Relaxed structures from a DFT study of an adlayer of cymene on Ru(10-11)

They can include metastable forms and reference structures, such as a clean host or a free molecule. Learned potentials proposed many of the starting structures, and made any amorphous part.

A slab (C40H56Ru96), relaxed in rev-vdW-DF2 with the first 48 atoms held:
192
Lattice="12.7002 0 0 -2.2867 12.4927 0 0 0 27.5" pbc="T T F"
Ru -0.196 1.928 6
Ru 6.154 1.928 6
Ru 1.54 4.01 6
Ru 7.89 4.01 6
Ru 3.275 6.092 6
Ru 9.625 6.092 6
Ru -1.339 8.174 6
Ru 5.011 8.174 6
Ru 0.396 10.256 6
Ru 6.746 10.256 6
Ru 2.132 12.338 6
Ru 8.482 12.338 6
Ru 2.401 1.528 6.343
Ru 8.751 1.528 6.343
Ru 4.136 3.61 6.343
Ru 10.486 3.61 6.343
Ru -0.478 5.692 6.343
Ru 5.872 5.692 6.343
Ru 1.257 7.774 6.343
Ru 7.607 7.774 6.343
Ru 2.993 9.856 6.343
Ru 9.343 9.856 6.343
Ru -1.622 11.938 6.343
Ru 4.728 11.938 6.343
Ru 4.419 1.61 8.058
Ru 10.769 1.61 8.058
Ru -0.196 3.692 8.058
Ru 6.154 3.692 8.058
Ru 1.54 5.774 8.058
Ru 7.89 5.774 8.058
Ru 3.275 7.856 8.058
Ru 9.625 7.856 8.058
Ru -1.339 9.939 8.058
Ru 5.011 9.939 8.058
Ru 0.396 12.021 8.058
Ru 6.746 12.021 8.058
Ru 0.665 1.21 8.401
Ru 7.015 1.21 8.401
Ru 2.401 3.292 8.401
Ru 8.751 3.292 8.401
Ru 4.136 5.374 8.401
Ru 10.486 5.374 8.401
Ru -0.478 7.456 8.401
Ru 5.872 7.456 8.401
Ru 1.257 9.539 8.401
Ru 7.607 9.539 8.401
Ru 2.993 11.621 8.401
Ru 9.343 11.621 8.401
Ru 2.669 1.302 10.116
Ru 9.015 1.303 10.111
Ru -0.208 5.463 10.133
Ru 6.138 5.466 10.128
Ru 1.522 7.55 10.111
Ru 7.876 7.549 10.116
Ru -1.355 11.712 10.128
Ru 4.999 11.709 10.133
Ru 4.404 3.387 10.16
Ru 10.76 3.386 10.161
Ru 3.266 9.632 10.161
Ru 9.611 9.633 10.16
Ru 5.268 0.904 10.476
Ru 11.614 0.9 10.475
Ru 0.654 2.991 10.482
Ru 7 2.998 10.476
Ru 2.377 5.065 10.511
Ru 8.729 5.071 10.502
Ru 4.12 7.146 10.475
Ru 10.475 7.15 10.476
Ru -0.494 9.244 10.476
Ru 5.861 9.238 10.482
Ru 1.236 11.318 10.502
Ru 7.584 11.312 10.511
Ru 0.949 0.96 12.114
Ru 7.314 0.962 12.11
Ru 4.476 5.121 12.148
Ru 10.855 5.119 12.132
Ru -0.18 7.208 12.11
Ru 6.155 7.206 12.114
Ru 3.362 11.366 12.131
Ru 9.683 11.367 12.148
Ru 2.726 2.959 12.157
Ru 9.074 2.982 12.153
Ru 1.581 9.229 12.153
Ru 7.933 9.205 12.157
Ru 9.876 0.56 12.421
Ru 2.382 6.807 12.421
Ru 3.521 0.538 12.452
Ru 5.328 2.643 12.512
Ru 11.671 2.63 12.53
Ru 7.066 4.743 12.496
Ru 8.728 6.784 12.452
Ru 4.178 8.877 12.53
Ru 10.535 8.89 12.512
Ru -0.428 10.989 12.496
Ru 0.746 4.739 12.552
Ru 5.953 10.985 12.552
C 3.351 5.605 14.101
C 9.809 5.689 14.117
C 2.316 11.936 14.116
C 8.558 11.851 14.101
C 3.225 2.76 14.246
C 9.502 2.853 14.242
C 8.319 3.738 14.207
C 4.574 4.814 14.241
C 10.98 4.809 14.211
C 8.433 9.006 14.246
C 2.01 9.1 14.243
C 0.827 9.985 14.207
C 3.488 11.057 14.21
C 9.782 11.06 14.241
C 1.988 3.565 14.267
C 7.196 9.811 14.267
C 2.033 5.009 14.412
C 8.456 5.182 14.381
C 7.241 11.254 14.413
C 0.964 11.429 14.381
H 4.813 0.442 14.501
H 10.978 0.384 14.467
C 4.553 3.358 14.498
C 10.86 3.366 14.502
H 3.484 6.63 14.468
H 10.019 6.688 14.502
C 3.368 9.614 14.502
C 9.761 9.605 14.497
H 7.428 3.272 14.629
H -0.851 5.308 14.649
H -0.064 9.518 14.628
H 4.357 11.556 14.649
H 3.07 1.763 14.669
H 9.281 1.878 14.688
H 1.125 3.036 14.678
H 5.412 5.35 14.694
H 8.278 8.009 14.669
H 1.79 8.125 14.688
H 6.333 9.282 14.677
H -2.081 11.597 14.695
H 6.528 1.393 15.169
H -0.966 7.638 15.165
H 1.686 0.202 15.314
H 6.89 6.448 15.315
H -0.145 1.221 15.395
H 5.058 7.465 15.401
H 8.751 0.457 15.564
C 7.756 5.826 15.582
H 1.248 6.703 15.559
C 0.264 12.072 15.582
C 1.409 5.622 15.657
C 6.618 11.867 15.659
C 5.259 3.049 15.848
C 10.468 9.295 15.847
C 11.478 3.044 15.889
H -0.311 3.651 15.948
H 6.047 3.812 15.916
H 0.447 5.182 15.933
C 3.986 9.293 15.889
H 4.901 9.896 15.946
H -1.444 10.057 15.914
H 5.652 11.432 15.931
H 3.253 0.223 16.135
C 5.97 1.71 16.067
H 8.458 6.471 16.134
C 11.178 7.956 16.064
C 11.93 1.623 16.207
C 4.432 7.871 16.21
H 5.278 0.902 16.348
H 7.418 5.059 16.296
H 10.487 7.148 16.348
H -0.077 11.306 16.295
H 11.087 0.939 16.377
H 3.586 7.19 16.379
H 2.084 5.462 16.518
H 7.291 11.7 16.52
H 10.271 4.613 16.843
H 2.79 10.87 16.842
H 6.688 1.811 16.898
H -0.801 8.056 16.894
H 3.442 2.641 17.006
H 9.597 2.973 17.007
C 4.299 3.335 17.015
C 10.534 3.555 16.993
H 3.905 4.361 16.961
H 8.651 8.889 17.006
H 2.106 9.234 17.007
C 9.51 9.581 17.015
C 3.046 9.81 16.993
H 9.119 10.608 16.963
H -0.168 1.627 17.131
H 5.032 7.874 17.136
H 4.816 3.22 17.981
H 11.005 3.458 17.984
H 10.028 9.463 17.981
H 3.517 9.711 17.984

A slab (C40H56Ru96), relaxed in rev-vdW-DF2 with the first 48 atoms held:
192
Lattice="12.7002 0 0 -2.2867 12.4927 0 0 0 27.5" pbc="T T F"
Ru -0.196 1.928 6
Ru 6.154 1.928 6
Ru 1.54 4.01 6
Ru 7.89 4.01 6
Ru 3.275 6.092 6
Ru 9.625 6.092 6
Ru -1.339 8.174 6
Ru 5.011 8.174 6
Ru 0.396 10.256 6
Ru 6.746 10.256 6
Ru 2.132 12.338 6
Ru 8.482 12.338 6
Ru 2.401 1.528 6.343
Ru 8.751 1.528 6.343
Ru 4.136 3.61 6.343
Ru 10.486 3.61 6.343
Ru -0.478 5.692 6.343
Ru 5.872 5.692 6.343
Ru 1.257 7.774 6.343
Ru 7.607 7.774 6.343
Ru 2.993 9.856 6.343
Ru 9.343 9.856 6.343
Ru -1.622 11.938 6.343
Ru 4.728 11.938 6.343
Ru 4.419 1.61 8.058
Ru 10.769 1.61 8.058
Ru -0.196 3.692 8.058
Ru 6.154 3.692 8.058
Ru 1.54 5.774 8.058
Ru 7.89 5.774 8.058
Ru 3.275 7.856 8.058
Ru 9.625 7.856 8.058
Ru -1.339 9.939 8.058
Ru 5.011 9.939 8.058
Ru 0.396 12.021 8.058
Ru 6.746 12.021 8.058
Ru 0.665 1.21 8.401
Ru 7.015 1.21 8.401
Ru 2.401 3.292 8.401
Ru 8.751 3.292 8.401
Ru 4.136 5.374 8.401
Ru 10.486 5.374 8.401
Ru -0.478 7.456 8.401
Ru 5.872 7.456 8.401
Ru 1.257 9.539 8.401
Ru 7.607 9.539 8.401
Ru 2.993 11.621 8.401
Ru 9.343 11.621 8.401
Ru 4.398 3.399 10.114
Ru 10.762 3.38 10.127
Ru -0.224 5.472 10.114
Ru 6.147 5.462 10.127
Ru 3.269 9.627 10.127
Ru 9.605 9.646 10.114
Ru -1.346 11.709 10.127
Ru 4.983 11.719 10.114
Ru 2.672 1.305 10.159
Ru 9.019 1.3 10.159
Ru 1.525 7.547 10.158
Ru 7.879 7.551 10.159
Ru 5.271 0.924 10.478
Ru 11.619 0.898 10.476
Ru 0.639 2.986 10.515
Ru 7 2.998 10.515
Ru 2.368 5.06 10.478
Ru 8.743 5.066 10.476
Ru 4.126 7.145 10.476
Ru 10.477 7.17 10.478
Ru -0.494 9.245 10.515
Ru 5.846 9.232 10.515
Ru 1.249 11.312 10.476
Ru 7.574 11.306 10.478
Ru 1.008 0.853 12.12
Ru 9.164 3.019 12.12
Ru 4.438 5.116 12.106
Ru 10.795 5.124 12.106
Ru 6.215 7.099 12.12
Ru 1.671 9.265 12.119
Ru 3.302 11.37 12.106
Ru 9.645 11.362 12.106
Ru 7.307 0.945 12.158
Ru 2.714 3.053 12.157
Ru -0.186 7.191 12.158
Ru 7.921 9.299 12.158
Ru 5.29 2.68 12.44
Ru 0.644 4.724 12.441
Ru 10.497 8.926 12.441
Ru 5.851 10.971 12.441
Ru 9.899 0.505 12.497
Ru 3.614 0.582 12.497
Ru 2.406 6.751 12.497
Ru 8.821 6.828 12.497
Ru 11.715 2.647 12.597
Ru 7.04 4.657 12.597
Ru 4.222 8.893 12.597
Ru -0.454 10.903 12.597
C 1.567 0.633 14.166
C 0.289 1.373 14.194
C 6.65 2.035 14.183
C 9.481 2.508 14.166
C 1.524 3.503 14.183
C 8.523 3.632 14.194
C 6.774 6.879 14.166
C 5.497 7.618 14.194
C -0.843 8.282 14.183
C 1.988 8.755 14.165
C 6.731 9.749 14.183
C 1.031 9.879 14.194
C 7.603 0.92 14.263
C 2.791 2.766 14.262
C 0.11 7.167 14.263
C 7.998 9.012 14.263
C 9.048 1.131 14.443
C 2.844 1.307 14.443
C 1.555 7.378 14.443
C 8.051 7.553 14.443
C 0.255 2.798 14.483
C 7.116 3.41 14.483
C 5.462 9.043 14.483
C -0.377 9.657 14.483
H 12.164 0.777 14.585
H 5.668 1.765 14.598
H 10.456 2.796 14.572
H 1.613 4.517 14.599
H 8.962 4.552 14.584
H 6.667 5.868 14.572
H 4.671 7.021 14.584
H 10.876 8.013 14.598
H 2.963 9.042 14.571
H 1.47 10.799 14.584
H 6.819 10.763 14.599
H -0.827 12.115 14.572
H 7.204 0.004 14.694
H 3.621 3.323 14.694
H -0.289 6.251 14.694
H 8.828 9.569 14.694
H 11.107 4.779 15.189
H 4.833 4.87 15.194
H 3.615 11.024 15.192
H 10.041 11.115 15.196
H 10.737 0.269 15.579
H 9.191 6.043 15.586
H 3.244 6.515 15.58
H 1.699 12.29 15.586
C 9.662 0.47 15.673
C 3.604 0.823 15.674
C 2.169 6.717 15.673
C 8.811 7.068 15.674
H 4.464 1.465 15.902
C -0.39 3.082 15.865
C 6.721 3.992 15.866
H 1.683 5.761 15.908
H 9.672 7.71 15.901
C 4.817 9.326 15.865
C -0.771 10.239 15.865
H 6.89 12.006 15.907
H 11.526 2.319 15.986
H 7.327 4.902 15.986
H 4.032 8.564 15.985
H -0.165 11.15 15.985
C 5.264 4.397 16.092
C 11.646 4.441 16.089
C 10.473 10.642 16.093
C 4.155 10.685 16.091
H 4.637 3.536 16.363
H -0.322 5.214 16.363
H 9.847 9.779 16.363
H 4.888 11.458 16.364
H 2.947 0.855 16.565
H 9.524 1.115 16.562
H 8.155 7.102 16.565
H 2.031 7.362 16.562
H 1.007 1.767 16.919
H 6.671 2.071 16.931
H 8.27 2.858 16.918
H 1.489 3.482 16.93
H 10.926 4.374 16.921
H 5.199 5.114 16.927
H 6.212 8.007 16.918
H -0.814 8.318 16.931
H 0.782 9.109 16.917
H 6.697 9.721 16.932
H 3.436 10.619 16.925
H 10.406 11.357 16.93
C 0.628 2.797 16.983
C 7.187 3.043 16.983
C 5.834 9.038 16.983
C -0.301 9.291 16.983
H 0.152 2.926 17.969
H 6.976 3.487 17.969
H 5.359 9.165 17.969
H -0.513 9.735 17.969

A slab (C40H56Ru96), relaxed in rev-vdW-DF2 with the first 48 atoms held:
192
Lattice="12.7002 0 0 -2.2867 12.4927 0 0 0 27.5" pbc="T T F"
Ru -0.196 1.928 6
Ru 6.154 1.928 6
Ru 1.54 4.01 6
Ru 7.89 4.01 6
Ru 3.275 6.092 6
Ru 9.625 6.092 6
Ru -1.339 8.174 6
Ru 5.011 8.174 6
Ru 0.396 10.256 6
Ru 6.746 10.256 6
Ru 2.132 12.338 6
Ru 8.482 12.338 6
Ru 2.401 1.528 6.343
Ru 8.751 1.528 6.343
Ru 4.136 3.61 6.343
Ru 10.486 3.61 6.343
Ru -0.478 5.692 6.343
Ru 5.872 5.692 6.343
Ru 1.257 7.774 6.343
Ru 7.607 7.774 6.343
Ru 2.993 9.856 6.343
Ru 9.343 9.856 6.343
Ru -1.622 11.938 6.343
Ru 4.728 11.938 6.343
Ru 4.419 1.61 8.058
Ru 10.769 1.61 8.058
Ru -0.196 3.692 8.058
Ru 6.154 3.692 8.058
Ru 1.54 5.774 8.058
Ru 7.89 5.774 8.058
Ru 3.275 7.856 8.058
Ru 9.625 7.856 8.058
Ru -1.339 9.939 8.058
Ru 5.011 9.939 8.058
Ru 0.396 12.021 8.058
Ru 6.746 12.021 8.058
Ru 0.665 1.21 8.401
Ru 7.015 1.21 8.401
Ru 2.401 3.292 8.401
Ru 8.751 3.292 8.401
Ru 4.136 5.374 8.401
Ru 10.486 5.374 8.401
Ru -0.478 7.456 8.401
Ru 5.872 7.456 8.401
Ru 1.257 9.539 8.401
Ru 7.607 9.539 8.401
Ru 2.993 11.621 8.401
Ru 9.343 11.621 8.401
Ru 2.663 1.304 10.113
Ru 9.017 1.305 10.12
Ru -0.21 5.471 10.119
Ru 6.145 5.46 10.133
Ru 1.535 7.542 10.125
Ru 7.866 7.548 10.102
Ru -1.355 11.71 10.133
Ru 4.993 11.714 10.135
Ru 4.408 3.377 10.162
Ru 10.754 3.388 10.154
Ru 3.268 9.636 10.162
Ru 9.617 9.645 10.157
Ru 5.266 0.895 10.484
Ru 11.617 0.897 10.483
Ru 0.649 2.995 10.483
Ru 7 2.99 10.485
Ru 2.384 5.065 10.503
Ru 8.728 5.068 10.507
Ru 4.125 7.152 10.478
Ru 10.465 7.153 10.465
Ru -0.487 9.234 10.473
Ru 5.851 9.247 10.475
Ru 1.235 11.312 10.507
Ru 7.585 11.33 10.513
Ru 0.964 0.964 12.121
Ru 7.304 0.966 12.129
Ru 9.088 2.978 12.15
Ru 4.527 5.103 12.119
Ru 10.823 5.148 12.126
Ru -0.186 7.202 12.099
Ru 6.171 7.203 12.099
Ru 1.598 9.188 12.13
Ru 7.921 9.227 12.119
Ru 2.727 2.988 12.175
Ru 3.33 11.36 12.169
Ru 9.703 11.37 12.166
Ru 3.524 0.555 12.418
Ru 0.695 4.745 12.442
Ru 8.725 6.813 12.423
Ru 9.88 0.543 12.466
Ru 5.322 2.61 12.546
Ru 11.684 2.665 12.509
Ru 2.394 6.751 12.505
Ru 4.193 8.886 12.534
Ru 10.516 8.88 12.499
Ru -0.4 10.97 12.531
Ru 5.93 10.997 12.526
Ru 7.104 4.738 12.57
C 3.623 5.716 14.142
C 9.732 5.7 14.119
C 2.131 11.798 14.104
C 9.724 2.848 14.213
C 2.025 3.847 14.154
C 4.746 4.753 14.18
C 10.986 4.947 14.213
C 2.07 8.952 14.195
C 8.327 9.016 14.189
C 0.813 9.728 14.213
C 7.134 9.886 14.167
C 8.589 11.872 14.182
C 3.142 2.894 14.287
C 8.449 3.605 14.252
C 3.37 11.034 14.272
C 9.778 11.006 14.262
C 8.444 5.046 14.43
C 2.251 5.287 14.381
C 0.823 11.166 14.392
C 7.253 11.313 14.443
H 4.517 0.338 14.471
C 4.524 3.334 14.533
H 1.092 3.436 14.545
C 11.015 3.5 14.483
H 3.9 6.693 14.531
H 9.852 6.713 14.522
C 9.671 9.548 14.46
C 3.365 9.574 14.535
H 11.069 0.364 14.616
H 9.62 1.843 14.619
H 5.651 5.197 14.61
H -0.889 5.519 14.648
H 1.917 7.943 14.591
H 8.122 8.033 14.626
H -0.042 9.163 14.585
H 6.249 9.391 14.574
H 7.619 3.042 14.684
H -2.063 11.492 14.725
H 4.192 11.599 14.724
H 2.855 1.943 14.75
H 0.125 1.446 15.163
H 7.889 1.035 15.29
H 0.564 6.276 15.438
H 5.4 7.739 15.377
H 2.054 0.27 15.457
H 7.332 6.605 15.518
C 1.572 5.875 15.619
C 0.131 11.738 15.62
C 7.775 5.612 15.678
C 10.312 8.992 15.731
H 5.663 0.904 15.806
C 11.739 3.219 15.82
H -0.102 3.904 15.824
H 10.224 7.899 15.803
H -1.325 9.238 15.835
H 5.662 11.076 15.777
C 6.589 11.654 15.789
C 5.123 3.02 15.93
H 6.185 3.306 15.896
H -0.717 11.127 15.947
H 2.171 6.688 16.045
C 3.919 9.256 15.961
C 8.454 0.583 16.121
C 12.309 1.823 16.063
H 6.986 4.959 16.065
C 4.75 7.995 16.229
H 4.598 10.086 16.179
H 11.534 1.098 16.348
H 9.306 1.226 16.376
C 5.08 1.584 16.436
H 1.493 5.104 16.406
H 4.049 1.213 16.511
H 8.529 5.71 16.481
H 4.131 7.118 16.461
H 0.841 11.763 16.465
H 9.8 9.412 16.617
H 4.494 4.98 16.729
H 7.602 9.998 16.812
H 0.335 1.854 16.893
H 10.598 4.736 16.911
H 2.018 8.64 16.897
C 7.432 11.076 16.942
H 7.798 0.562 17.006
C 10.861 3.671 17.001
C 4.435 3.913 16.983
C 2.808 9.397 17.017
H 2.333 10.387 16.957
H 8.414 11.571 17.006
H 9.922 3.098 17.055
H 3.368 3.643 17.07
H 5.394 8.164 17.109
H 5.512 1.543 17.449
H 6.915 11.228 17.903
H 11.396 3.534 17.955
H 4.899 3.771 17.972
H 3.229 9.284 18.029

A slab (C40H56Ru96), relaxed in rev-vdW-DF2 with the first 48 atoms held:
192
Lattice="12.7002 0 0 -2.2867 12.4927 0 0 0 27.5" pbc="T T F"
Ru -0.196 1.928 6
Ru 6.154 1.928 6
Ru 1.54 4.01 6
Ru 7.89 4.01 6
Ru 3.275 6.092 6
Ru 9.625 6.092 6
Ru -1.339 8.174 6
Ru 5.011 8.174 6
Ru 0.396 10.256 6
Ru 6.746 10.256 6
Ru 2.132 12.338 6
Ru 8.482 12.338 6
Ru 2.401 1.528 6.343
Ru 8.751 1.528 6.343
Ru 4.136 3.61 6.343
Ru 10.486 3.61 6.343
Ru -0.478 5.692 6.343
Ru 5.872 5.692 6.343
Ru 1.257 7.774 6.343
Ru 7.607 7.774 6.343
Ru 2.993 9.856 6.343
Ru 9.343 9.856 6.343
Ru -1.622 11.938 6.343
Ru 4.728 11.938 6.343
Ru 4.419 1.61 8.058
Ru 10.769 1.61 8.058
Ru -0.196 3.692 8.058
Ru 6.154 3.692 8.058
Ru 1.54 5.774 8.058
Ru 7.89 5.774 8.058
Ru 3.275 7.856 8.058
Ru 9.625 7.856 8.058
Ru -1.339 9.939 8.058
Ru 5.011 9.939 8.058
Ru 0.396 12.021 8.058
Ru 6.746 12.021 8.058
Ru 0.665 1.21 8.401
Ru 7.015 1.21 8.401
Ru 2.401 3.292 8.401
Ru 8.751 3.292 8.401
Ru 4.136 5.374 8.401
Ru 10.486 5.374 8.401
Ru -0.478 7.456 8.401
Ru 5.872 7.456 8.401
Ru 1.257 9.539 8.401
Ru 7.607 9.539 8.401
Ru 2.993 11.621 8.401
Ru 9.343 11.621 8.401
Ru 2.674 1.308 10.139
Ru 9.013 1.303 10.115
Ru -0.205 5.468 10.119
Ru 6.14 5.473 10.117
Ru 7.881 7.544 10.119
Ru 1.526 7.558 10.13
Ru -1.36 11.725 10.12
Ru 5.008 11.714 10.119
Ru 4.396 3.376 10.167
Ru 10.755 3.38 10.157
Ru 3.256 9.619 10.152
Ru 9.615 9.641 10.155
Ru 5.268 0.903 10.475
Ru 11.606 0.9 10.485
Ru 0.659 2.983 10.497
Ru 7.001 3.001 10.469
Ru 2.374 5.069 10.512
Ru 8.731 5.071 10.504
Ru 4.107 7.143 10.469
Ru 10.472 7.157 10.463
Ru -0.485 9.247 10.488
Ru 5.857 9.233 10.472
Ru 1.236 11.325 10.509
Ru 7.589 11.316 10.518
Ru 0.963 0.961 12.134
Ru 7.328 0.958 12.098
Ru 4.497 5.124 12.129
Ru 10.854 5.123 12.089
Ru -0.181 7.221 12.111
Ru 6.172 7.2 12.09
Ru 7.941 9.191 12.119
Ru 3.406 11.342 12.089
Ru 2.72 2.971 12.18
Ru 9.07 3.002 12.164
Ru 1.556 9.261 12.181
Ru 9.659 11.378 12.163
Ru 9.879 0.561 12.447
Ru 7.041 4.751 12.444
Ru -0.462 11.011 12.445
Ru 5.319 2.64 12.506
Ru 11.671 2.622 12.533
Ru 0.703 4.761 12.486
Ru 2.395 6.773 12.505
Ru 8.752 6.754 12.532
Ru 4.146 8.84 12.493
Ru 10.546 8.902 12.503
Ru 3.578 0.489 12.558
Ru 5.95 10.978 12.595
C 11.1 4.774 14.125
C 3.757 10.878 14.114
C 2.795 12.004 14.135
C 1.994 3.943 14.218
C 8.382 3.903 14.167
C 4.739 4.803 14.205
C 3.637 5.779 14.169
C 10.007 5.762 14.192
C 8.49 8.943 14.177
C 7.215 9.677 14.199
C 0.94 10.384 14.18
C 8.451 11.805 14.179
C 9.494 2.934 14.26
C 3.102 2.966 14.273
C 1.896 9.273 14.289
C 9.722 11.073 14.266
C 8.633 5.341 14.416
C 2.253 5.379 14.449
H 5.523 0.435 14.514
C 4.508 3.377 14.461
C 10.879 3.367 14.498
H -0.654 5.176 14.497
C 3.342 9.508 14.455
C 9.768 9.612 14.456
C 7.181 11.104 14.476
H 4.734 11.191 14.499
C 1.401 11.767 14.455
H 10.814 0.331 14.585
H 7.456 3.5 14.59
H 5.659 5.207 14.639
H 3.947 6.749 14.566
H 10.319 6.712 14.629
H 8.387 7.936 14.592
H 6.385 9.08 14.581
H -0.044 10.127 14.603
H 2.821 2.022 14.741
H 9.21 1.985 14.717
H 1.08 3.531 14.661
H 10.547 11.629 14.711
H 1.505 8.371 14.763
H 7.656 0.637 15.141
H -0.034 7.023 15.066
H 1.396 0.618 15.243
H 6.965 6.461 15.362
H 12.264 1.137 15.618
C 7.9 5.939 15.622
H 4.959 8.463 15.584
H 5.588 1.83 15.65
C 5.222 2.862 15.714
C 3.977 8.939 15.729
C 10.485 9.139 15.716
C 1.777 6.013 15.785
H 10.5 8.046 15.813
H -1.173 9.478 15.778
C 6.509 11.395 15.842
C 1.041 12.354 15.832
H 3.838 0.832 15.885
C 11.457 3.124 15.915
H -0.258 3.619 15.933
H 2.416 6.896 15.872
H 5.706 10.654 15.917
H 6.089 3.492 15.956
C 0.358 6.551 15.985
C 1.861 0.118 16.107
C 8.136 0.267 16.064
H 8.54 6.658 16.155
H 3.328 8.196 16.203
H 7.651 5.143 16.344
H -0.35 5.784 16.319
H -0.979 11.683 16.317
H 8.845 1.032 16.406
C 11.678 1.691 16.357
H 10.727 1.169 16.516
H 4.106 9.736 16.48
H 4.541 2.913 16.585
H 9.965 9.536 16.61
H 10.416 4.897 16.724
H 7.363 0.183 16.846
H 0.382 7.324 16.773
H 2.742 11.409 16.844
H 3.249 4.846 16.912
H 7.741 9.968 16.944
H 1.229 10.473 16.946
H 1.747 0.77 16.988
H 9.585 3.355 17.02
C 10.575 3.835 16.961
H 1.605 4.163 16.961
C 2.18 5.103 16.959
C 7.466 11.032 16.992
C 1.651 11.491 16.951
H 8.394 11.621 16.967
H 12.219 1.666 17.317
H 1.993 5.614 17.917
H 1.438 11.941 17.934
H 11.039 3.774 17.959
H 6.975 11.212 17.962
